Relaxed surfaces of NbCuSi (Pnma)

Miller indices refer to the conventional cell with roughly a = 6.3 Å, b = 3.7 Å, c = 7.2 Å. A slab's termination, or an adsorbate's site, needn't be the most stable one. Unless it was free, the lattice is the bulk crystal's, which may come from another functional.

A (210) slab with H added as an adsorbate (16 Cu, 1 H, 16 Nb and 16 Si atoms), relaxed in r2SCAN with the first 24 atoms held:
49
Lattice="7.2317 0 0 0 9.6775 0 0 0 23.4372" pbc="T T F"
Si 4.521 0.438 6.096
Si 6.327 5.277 6.096
Nb 5.919 2.694 6.554
Nb 4.928 7.533 6.554
Cu 4.059 4.739 6.759
Cu 6.789 9.577 6.759
Cu 3.155 2.183 6.969
Cu 0.461 7.022 6.969
Si 0.912 1.668 7.4
Si 2.704 6.506 7.4
Nb 1.164 4.295 7.451
Nb 2.452 9.134 7.451
Si 4.499 3.26 8.552
Si 6.349 8.099 8.552
Nb 4.813 0.629 8.772
Nb 6.034 5.467 8.772
Cu 6.791 2.696 9.16
Cu 4.057 7.534 9.16
Cu 0.489 0.151 9.385
Cu 3.126 4.99 9.385
Nb 2.423 2.202 9.761
Nb 1.193 7.041 9.761
Si 0.915 4.417 10.013
Si 2.701 9.256 10.013
Si 6.324 1.19 10.935
Si 4.529 6.032 10.918
Nb 4.805 3.406 11.185
Nb 6.038 8.25 11.172
Cu 6.737 5.472 11.541
Cu 4.109 0.638 11.563
Cu 0.435 2.918 11.77
Cu 3.17 7.749 11.766
Nb 1.234 0.142 12.177
Nb 2.425 4.981 12.173
Si 2.701 2.359 12.37
Si 0.881 7.191 12.379
Nb 6.071 1.352 13.506
Si 6.31 3.986 13.511
Nb 4.757 6.15 13.482
Si 4.522 8.775 13.511
Cu 4.075 3.421 14.016
Cu 6.765 8.281 13.954
Cu 3.196 0.88 14.218
Cu 0.437 5.728 14.184
Nb 1.247 2.903 14.374
Nb 2.297 7.752 14.372
H 4.448 1.908 14.749
Si 0.909 0.328 14.858
Si 2.691 5.182 14.852

A (210) slab with H added as an adsorbate (16 Cu, 1 H, 16 Nb and 16 Si atoms), relaxed in r2SCAN with the first 24 atoms held:
49
Lattice="7.2317 0 0 0 9.6775 0 0 0 23.4372" pbc="T T F"
Si 4.521 0.438 6.096
Si 6.327 5.277 6.096
Nb 5.919 2.694 6.554
Nb 4.928 7.533 6.554
Cu 4.059 4.739 6.759
Cu 6.789 9.577 6.759
Cu 3.155 2.183 6.969
Cu 0.461 7.022 6.969
Si 0.912 1.668 7.4
Si 2.704 6.506 7.4
Nb 1.164 4.295 7.451
Nb 2.452 9.134 7.451
Si 4.499 3.26 8.552
Si 6.349 8.099 8.552
Nb 4.813 0.629 8.772
Nb 6.034 5.467 8.772
Cu 6.791 2.696 9.16
Cu 4.057 7.534 9.16
Cu 0.489 0.151 9.385
Cu 3.126 4.99 9.385
Nb 2.423 2.202 9.761
Nb 1.193 7.041 9.761
Si 0.915 4.417 10.013
Si 2.701 9.256 10.013
Si 6.316 1.195 10.924
Si 4.522 6.036 10.921
Nb 4.814 3.41 11.17
Nb 6.033 8.245 11.188
Cu 4.108 0.622 11.56
Cu 6.734 5.472 11.563
Cu 0.439 2.927 11.778
Cu 3.178 7.772 11.784
Nb 1.191 0.148 12.172
Nb 2.409 5.003 12.186
Si 0.904 7.198 12.343
Si 2.731 2.355 12.376
Nb 6.085 1.321 13.487
Si 6.316 3.968 13.545
Nb 4.732 6.155 13.478
Si 4.541 8.787 13.558
Cu 4.088 3.41 13.956
Cu 6.789 8.282 14.017
Cu 3.184 0.875 14.174
Cu 0.442 5.717 14.242
Nb 1.319 2.935 14.37
Nb 2.284 7.73 14.381
Si 0.933 0.393 14.83
Si 2.737 5.141 14.859
H 0.357 7.177 15.093

A (210) slab with S added as an adsorbate (16 Cu, 16 Nb, 1 S and 16 Si atoms), relaxed in r2SCAN with the first 24 atoms held:
49
Lattice="7.2317 0 0 0 9.6775 0 0 0 23.4372" pbc="T T F"
Si 4.521 0.438 6.096
Si 6.327 5.277 6.096
Nb 5.919 2.694 6.554
Nb 4.928 7.533 6.554
Cu 4.059 4.739 6.759
Cu 6.789 9.577 6.759
Cu 3.155 2.183 6.969
Cu 0.461 7.022 6.969
Si 0.912 1.668 7.4
Si 2.704 6.506 7.4
Nb 1.164 4.295 7.451
Nb 2.452 9.134 7.451
Si 4.499 3.26 8.552
Si 6.349 8.099 8.552
Nb 4.813 0.629 8.772
Nb 6.034 5.467 8.772
Cu 6.791 2.696 9.16
Cu 4.057 7.534 9.16
Cu 0.489 0.151 9.385
Cu 3.126 4.99 9.385
Nb 2.423 2.202 9.761
Nb 1.193 7.041 9.761
Si 0.915 4.417 10.013
Si 2.701 9.256 10.013
Si 6.32 1.202 10.931
Si 4.53 6.042 10.917
Nb 4.802 3.404 11.167
Nb 6.036 8.254 11.183
Cu 6.74 5.473 11.537
Cu 4.103 0.629 11.568
Cu 0.447 2.916 11.776
Cu 3.174 7.774 11.777
Nb 2.421 4.992 12.143
Nb 1.173 0.163 12.2
Si 2.719 2.354 12.386
Si 0.9 7.188 12.374
Nb 6.064 1.323 13.525
Si 6.31 3.98 13.457
Nb 4.769 6.157 13.48
Si 4.533 8.785 13.545
Cu 4.069 3.435 13.942
Cu 6.765 8.203 13.943
Cu 3.169 0.877 14.179
Cu 0.43 5.71 14.178
Nb 1.269 2.908 14.413
Nb 2.344 7.674 14.388
Si 2.687 5.118 14.827
Si 0.994 0.137 14.909
S 6.957 1.623 15.877

A (210) slab with S added as an adsorbate (16 Cu, 16 Nb, 1 S and 16 Si atoms), relaxed in r2SCAN with the first 24 atoms held:
49
Lattice="7.2317 0 0 0 9.6775 0 0 0 23.4372" pbc="T T F"
Si 4.521 0.438 6.096
Si 6.327 5.277 6.096
Nb 5.919 2.694 6.554
Nb 4.928 7.533 6.554
Cu 4.059 4.739 6.759
Cu 6.789 9.577 6.759
Cu 3.155 2.183 6.969
Cu 0.461 7.022 6.969
Si 0.912 1.668 7.4
Si 2.704 6.506 7.4
Nb 1.164 4.295 7.451
Nb 2.452 9.134 7.451
Si 4.499 3.26 8.552
Si 6.349 8.099 8.552
Nb 4.813 0.629 8.772
Nb 6.034 5.467 8.772
Cu 6.791 2.696 9.16
Cu 4.057 7.534 9.16
Cu 0.489 0.151 9.385
Cu 3.126 4.99 9.385
Nb 2.423 2.202 9.761
Nb 1.193 7.041 9.761
Si 0.915 4.417 10.013
Si 2.701 9.256 10.013
Si 6.324 1.195 10.917
Si 4.533 6.036 10.914
Nb 4.813 3.403 11.172
Nb 6.035 8.247 11.205
Cu 4.101 0.621 11.553
Cu 6.743 5.467 11.553
Cu 0.441 2.929 11.773
Cu 3.176 7.767 11.772
Nb 1.197 0.152 12.193
Nb 2.434 4.985 12.161
Si 2.734 2.348 12.378
Si 0.904 7.198 12.373
Nb 6.029 1.341 13.458
Si 6.307 3.946 13.542
Nb 4.754 6.141 13.464
Si 4.535 8.787 13.55
Cu 4.079 3.413 13.968
Cu 6.779 8.268 13.989
Cu 0.454 5.679 14.132
Cu 3.178 0.884 14.185
Nb 1.33 2.967 14.378
Nb 2.322 7.702 14.4
Si 2.727 5.154 14.848
Si 0.894 0.494 14.855
S 0.713 8.377 16.101

A (210) slab (16 Cu, 16 Nb and 16 Si atoms), relaxed in r2SCAN with the first 24 atoms held:
48
Lattice="7.2317 0 0 0 9.6775 0 0 0 23.4372" pbc="T T F"
Si 4.521 0.438 6.096
Si 6.327 5.277 6.096
Nb 5.919 2.694 6.554
Nb 4.928 7.533 6.554
Cu 4.059 4.739 6.759
Cu 6.789 9.577 6.759
Cu 3.155 2.183 6.969
Cu 0.461 7.022 6.969
Si 0.912 1.668 7.4
Si 2.704 6.506 7.4
Nb 1.164 4.295 7.451
Nb 2.452 9.134 7.451
Si 4.499 3.26 8.552
Si 6.349 8.099 8.552
Nb 4.813 0.629 8.772
Nb 6.034 5.467 8.772
Cu 6.791 2.696 9.16
Cu 4.057 7.534 9.16
Cu 0.489 0.151 9.385
Cu 3.126 4.99 9.385
Nb 2.423 2.202 9.761
Nb 1.193 7.041 9.761
Si 0.915 4.417 10.013
Si 2.701 9.256 10.013
Si 6.317 1.198 10.924
Si 4.531 6.036 10.923
Nb 4.81 3.413 11.176
Nb 6.039 8.25 11.176
Cu 4.107 0.625 11.552
Cu 6.742 5.464 11.551
Cu 0.442 2.919 11.776
Cu 3.176 7.759 11.776
Nb 1.198 0.147 12.164
Nb 2.419 4.985 12.163
Si 2.733 2.353 12.384
Si 0.885 7.192 12.384
Nb 6.069 1.321 13.486
Si 6.32 3.948 13.537
Nb 4.785 6.16 13.486
Si 4.528 8.787 13.536
Cu 4.077 3.428 13.967
Cu 6.772 8.267 13.968
Cu 3.176 0.876 14.179
Cu 0.442 5.715 14.178
Nb 1.314 2.917 14.382
Nb 2.303 7.756 14.381
Si 0.908 0.335 14.842
Si 2.713 5.174 14.839
